Relaxed crystal structures

V2SiO4 (Fd-3m), relaxed in r2SCANh:
{"group": "Fd-3m", "origin": 2, "cell": {"a": 8.206}, "sites": [["Si", "8a", 0.125, 0.125, 0.125], ["V", "16d", 0.5, 0.5, 0.5], ["O", "32e", 0.2405, 0.2405, 0.2405]]}

MgVO2 (P4/mmm), relaxed in r2SCAN+U:
{"group": "P4/mmm", "cell": {"a": 3.022, "c": 4.275}, "sites": [["V", "1a", 0, 0, 0], ["Mg", "1d", 0.5, 0.5, 0.5], ["O", "1c", 0.5, 0.5, 0], ["O", "1b", 0, 0, 0.5]]}

V3(BO3)2 (Pnnm), relaxed in r2SCAN+U:
{"group": "Pnnm", "cell": {"a": 4.558, "b": 5.664, "c": 8.48}, "sites": [["V", "2a", 0, 0, 0], ["V", "4f", 0.5, 0, 0.3201], ["B", "4g", 0.5403, 0.2529, 0], ["O", "4g", 0.251, 0.3196, 0], ["O", "8h", 0.6952, 0.2063, 0.1376]]}

V10Si3O16 (R-3m), relaxed in r2SCAN+U:
{"group": "R-3m", "cell": {"a": 5.966, "c": 28.738}, "sites": [["Si", "3a", 0, 0, 0], ["Si", "6c", 0, 0, 0.1892], ["V", "3b", 0, 0, 0.5], ["V", "9e", 0.5, 0, 0], ["V", "18h", 0.1609, 0.8391, 0.0868], ["O", "18h", 0.8584, 0.1416, 0.0362], ["O", "6c", 0, 0, 0.3781], ["O", "6c", 0, 0, 0.132], ["O", "18h", 0.5144, 0.4856, 0.1265]]}

V2SiO4 (Imma), relaxed in r2SCAN+U:
{"group": "Imma", "cell": {"a": 5.844, "b": 11.63, "c": 8.421}, "sites": [["V", "4a", 0, 0, 0], ["V", "4e", 0, 0.25, 0.976], ["V", "8g", 0.25, 0.1215, 0.25], ["Si", "8h", 0, 0.1231, 0.6162], ["O", "4e", 0, 0.25, 0.2223], ["O", "4e", 0, 0.25, 0.713], ["O", "8h", 0, 0.9819, 0.2558], ["O", "16j", 0.2695, 0.1233, 0.993]]}

VSiO3 (R-3), relaxed in r2SCAN+U:
{"group": "R-3", "cell": {"a": 4.715, "c": 14.257}, "sites": [["V", "6c", 0, 0, 0.3483], ["Si", "6c", 0, 0, 0.1578], ["O", "18f", 0.3234, 0.0342, 0.2364]]}

V2SiO4 (Pmma), relaxed in r2SCAN+U:
{"group": "Pmma", "cell": {"a": 5.847, "b": 8.717, "c": 8.358}, "sites": [["V", "4g", 0, 0.3308, 0], ["V", "2c", 0, 0, 0.5], ["V", "2f", 0.25, 0.5, 0.7247], ["V", "4k", 0.25, 0.1639, 0.7514], ["Si", "4k", 0.25, 0.3294, 0.3663], ["Si", "2e", 0.25, 0, 0.1243], ["O", "2f", 0.25, 0.5, 0.9721], ["O", "2f", 0.25, 0.5, 0.4628], ["O", "4k", 0.25, 0.1852, 0.4925], ["O", "4k", 0.25, 0.1509, 0.0072], ["O", "8l", 0.5176, 0.3302, 0.7409], ["O", "4i", 0.5231, 0, 0.7573]]}
